Relaxed crystal structures

Zr3Pd4As4 (Pm), relaxed in r2SCAN:
{"group": "Pm", "cell": {"a": 6.638, "b": 3.928, "c": 7.696, "beta": 90.27}, "sites": [["Zr", "1a", 0, 0, 0], ["Zr", "1a", 0.4949, 0, 0.1341], ["Zr", "1b", 0.5707, 0.5, 0.5114], ["Pd", "1a", 0.4042, 0, 0.7596], ["Pd", "1a", 0.8901, 0, 0.3832], ["Pd", "1b", 0.184, 0.5, 0.2629], ["Pd", "1b", 0.6744, 0.5, 0.8807], ["As", "1a", 0.2868, 0, 0.4479], ["As", "1a", 0.8089, 0, 0.6967], ["As", "1b", 0.2737, 0.5, 0.9394], ["As", "1b", 0.784, 0.5, 0.1957]]}

ZrFe2Co2Si2 (Pnnm), relaxed in r2SCAN:
{"group": "Pnnm", "cell": {"a": 7.324, "b": 6.468, "c": 3.855}, "sites": [["Zr", "2a", 0, 0, 0], ["Co", "4g", 0.1588, 0.4244, 0], ["Fe", "4g", 0.3888, 0.1463, 0], ["Si", "4g", 0.3073, 0.7365, 0]]}

ZrFe2Si2 (I4/mmm), relaxed in PBEsol:
{"group": "I4/mmm", "cell": {"a": 3.805, "c": 9.26}, "sites": [["Zr", "2a", 0, 0, 0], ["Fe", "4d", 0, 0.5, 0.25], ["Si", "4e", 0, 0, 0.3718]]}

Co2ZrSn (Fm-3m), relaxed in PBEsol:
{"group": "Fm-3m", "cell": {"a": 6.203}, "sites": [["Zr", "4a", 0, 0, 0], ["Sn", "4b", 0.5, 0.5, 0.5], ["Co", "8c", 0.25, 0.25, 0.25]]}

HfZrMn4 (R3m), relaxed in r2SCAN:
{"group": "R3m", "cell": {"a": 5.247, "c": 12.162}, "sites": [["Hf", "3a", 0, 0, 0], ["Zr", "3a", 0, 0, 0.2512], ["Mn", "3a", 0, 0, 0.6262], ["Mn", "9b", 0.1669, 0.8331, 0.4592]]}

ZrTiMnFe3 (R3m), relaxed in r2SCAN:
{"group": "R3m", "cell": {"a": 4.91, "c": 12.356}, "sites": [["Ti", "3a", 0, 0, 0], ["Zr", "3a", 0, 0, 0.2489], ["Mn", "3a", 0, 0, 0.6243], ["Fe", "9b", 0.1669, 0.8331, 0.4573]]}

ScZrTiFe6 (I-4m2), relaxed in r2SCAN:
{"group": "I-4m2", "cell": {"a": 4.946, "c": 20.992}, "sites": [["Ti", "2a", 0, 0, 0], ["Ti", "2d", 0, 0.5, 0.75], ["Zr", "4e", 0, 0, 0.333], ["Sc", "4f", 0, 0.5, 0.0815], ["Fe", "8i", 0.2495, 0, 0.1249], ["Fe", "8i", 0.2511, 0, 0.4588], ["Fe", "8i", 0.2482, 0, 0.7914]]}

ScZr4Ti3Fe16 (P-43m), relaxed in PBEsol:
{"group": "P-43m", "cell": {"a": 6.815}, "sites": [["Sc", "1a", 0, 0, 0], ["Ti", "3c", 0, 0.5, 0.5], ["Zr", "4e", 0.2509, 0.2509, 0.2509], ["Fe", "4e", 0.625, 0.625, 0.625], ["Fe", "12i", 0.1268, 0.1268, 0.6231]]}

ScZr4Ti3Fe16 (P-43m), relaxed in r2SCAN:
{"group": "P-43m", "cell": {"a": 6.996}, "sites": [["Sc", "1a", 0, 0, 0], ["Ti", "3c", 0, 0.5, 0.5], ["Zr", "4e", 0.2509, 0.2509, 0.2509], ["Fe", "4e", 0.625, 0.625, 0.625], ["Fe", "12i", 0.1262, 0.1262, 0.6236]]}

ScZr4Ti3Fe16 (R3m), relaxed in r2SCAN:
{"group": "R3m", "cell": {"a": 9.898, "c": 12.117}, "sites": [["Zr", "3a", 0, 0, 0], ["Ti", "9b", 0.1651, 0.8349, 0.3306], ["Sc", "3a", 0, 0, 0.2507], ["Zr", "9b", 0.1648, 0.8352, 0.5805], ["Fe", "3a", 0, 0, 0.623], ["Fe", "9b", 0.9168, 0.0832, 0.4561], ["Fe", "9b", 0.8344, 0.1656, 0.29], ["Fe", "9b", 0.0835, 0.9165, 0.7886], ["Fe", "18c", 0.6674, 0.0825, 0.4571]]}

ScZr4Ti3Fe16 (P3m1), relaxed in r2SCAN:
{"group": "P3m1", "cell": {"a": 4.962, "c": 16.127}, "sites": [["Zr", "1b", "1/3", "2/3", 0.0315], ["Zr", "1b", "1/3", "2/3", 0.5355], ["Zr", "1c", "2/3", "1/3", 0.2862], ["Zr", "1c", "2/3", "1/3", 0.7838], ["Sc", "1b", "1/3", "2/3", 0.222], ["Ti", "1b", "1/3", "2/3", 0.7241], ["Ti", "1c", "2/3", "1/3", 0.4755], ["Ti", "1c", "2/3", "1/3", 0.9721], ["Fe", "1a", 0, 0, 0.0012], ["Fe", "1a", 0, 0, 0.2529], ["Fe", "1a", 0, 0, 0.5043], ["Fe", "1a", 0, 0, 0.7525], ["Fe", "3d", 0.8324, 0.1676, 0.1263], ["Fe", "3d", 0.8321, 0.1679, 0.6289], ["Fe", "3d", 0.1676, 0.8324, 0.3806], ["Fe", "3d", 0.1678, 0.8322, 0.8773]]}
